Relaxed crystal structures

Zn2BeO3 (Imm2), relaxed in HSE06:
{"group": "Imm2", "cell": {"a": 3.001, "b": 9.121, "c": 4.368}, "sites": [["Zn", "4d", 0, 0.3384, 0], ["Be", "2a", 0, 0, 0.0048], ["O", "2b", 0, 0.5, 0.2991], ["O", "4d", 0, 0.1483, 0.2123]]}

CdZn2O3 (Cc), relaxed in HSE06:
{"group": "Cc", "cell": {"a": 5.782, "b": 10.093, "c": 5.743, "beta": 108.76}, "sites": [["Cd", "4a", 0, 0.0874, 0], ["Zn", "4a", 0.0001, 0.4175, 0.0051], ["Zn", "4a", 0.0017, 0.2554, 0.5061], ["O", "4a", 0.1005, 0.4188, 0.3705], ["O", "4a", 0.1389, 0.2658, 0.8729], ["O", "4a", 0.1417, 0.0975, 0.4004]]}

CdO (F-43m), relaxed in HSE06:
{"group": "F-43m", "cell": {"a": 5.075}, "sites": [["Cd", "4a", 0, 0, 0], ["O", "4c", 0.25, 0.25, 0.25]]}
